Relaxed structures: Ca4Po3Te

Biaxial strain was applied to Ca4Po3Te in the (001) plane. Positive strain is tensile. The atoms and the rest of the lattice relaxed, so that the only stress is the imposed one.

Ca4Po3Te (Pm-3m), relaxed in r2SCAN+D3(BJ)-ATM:
{"group": "Pm-3m", "cell": {"a": 6.46}, "sites": [["Ca", "1a", 0, 0, 0], ["Ca", "3c", 0, 0.5, 0.5], ["Po", "3d", 0, 0, 0.5], ["Te", "1b", 0.5, 0.5, 0.5]]}

Ca4Po3Te (Pm-3m), +1.2% biaxial strain in the (001) plane, relaxed in r2SCAN:
{"group": "P4/mmm", "cell": {"a": 6.578, "c": 6.473}, "sites": [["Ca", "1a", 0, 0, 0], ["Ca", "1c", 0.5, 0.5, 0], ["Ca", "2e", 0, 0.5, 0.5], ["Po", "1b", 0, 0, 0.5], ["Po", "2f", 0, 0.5, 0], ["Te", "1d", 0.5, 0.5, 0.5]]}

Ca4Po3Te (Pm-3m), +2.4% biaxial strain in the (001) plane, relaxed in r2SCAN:
{"group": "P4/mmm", "cell": {"a": 6.656, "c": 6.448}, "sites": [["Ca", "1a", 0, 0, 0], ["Ca", "1c", 0.5, 0.5, 0], ["Ca", "2e", 0, 0.5, 0.5], ["Po", "1b", 0, 0, 0.5], ["Po", "2f", 0, 0.5, 0], ["Te", "1d", 0.5, 0.5, 0.5]]}

Ca4Po3Te (Pm-3m), +2.4% biaxial strain in the (001) plane, relaxed in PBEsol:
{"group": "P4/mmm", "cell": {"a": 6.568, "c": 6.369}, "sites": [["Ca", "1a", 0, 0, 0], ["Ca", "1c", 0.5, 0.5, 0], ["Ca", "2e", 0, 0.5, 0.5], ["Po", "1b", 0, 0, 0.5], ["Po", "2f", 0, 0.5, 0], ["Te", "1d", 0.5, 0.5, 0.5]]}

Ca4Po3Te (Pm-3m), +3.6% biaxial strain in the (001) plane, relaxed in r2SCAN:
{"group": "P4/mmm", "cell": {"a": 6.734, "c": 6.424}, "sites": [["Ca", "1a", 0, 0, 0], ["Ca", "1c", 0.5, 0.5, 0], ["Ca", "2e", 0, 0.5, 0.5], ["Po", "1b", 0, 0, 0.5], ["Po", "2f", 0, 0.5, 0], ["Te", "1d", 0.5, 0.5, 0.5]]}

Ca4Po3Te (Pm-3m), +3.6% biaxial strain in the (001) plane, relaxed in PBEsol:
{"group": "P4/mmm", "cell": {"a": 6.645, "c": 6.346}, "sites": [["Ca", "1a", 0, 0, 0], ["Ca", "1c", 0.5, 0.5, 0], ["Ca", "2e", 0, 0.5, 0.5], ["Po", "1b", 0, 0, 0.5], ["Po", "2f", 0, 0.5, 0], ["Te", "1d", 0.5, 0.5, 0.5]]}

Ca4Po3Te (Pm-3m), +3.6% biaxial strain in the (001) plane, relaxed in r2SCAN+D3(BJ)-ATM:
{"group": "P4/mmm", "cell": {"a": 6.692, "c": 6.392}, "sites": [["Ca", "1a", 0, 0, 0], ["Ca", "1c", 0.5, 0.5, 0], ["Ca", "2e", 0, 0.5, 0.5], ["Po", "1b", 0, 0, 0.5], ["Po", "2f", 0, 0.5, 0], ["Te", "1d", 0.5, 0.5, 0.5]]}

Ca4Po3Te (Pm-3m), +3.6% biaxial strain in the (001) plane, other dimensions held, relaxed in r2SCAN:
{"group": "P4/mmm", "cell": {"a": 6.734, "c": 6.5}, "sites": [["Ca", "1a", 0, 0, 0], ["Ca", "1c", 0.5, 0.5, 0], ["Ca", "2e", 0, 0.5, 0.5], ["Po", "1b", 0, 0, 0.5], ["Po", "2f", 0, 0.5, 0], ["Te", "1d", 0.5, 0.5, 0.5]]}

Ca4Po3Te (Pm-3m), +3.6% biaxial strain in the (001) plane, other dimensions held, relaxed in PBEsol:
{"group": "P4/mmm", "cell": {"a": 6.645, "c": 6.414}, "sites": [["Ca", "1a", 0, 0, 0], ["Ca", "1c", 0.5, 0.5, 0], ["Ca", "2e", 0, 0.5, 0.5], ["Po", "1b", 0, 0, 0.5], ["Po", "2f", 0, 0.5, 0], ["Te", "1d", 0.5, 0.5, 0.5]]}
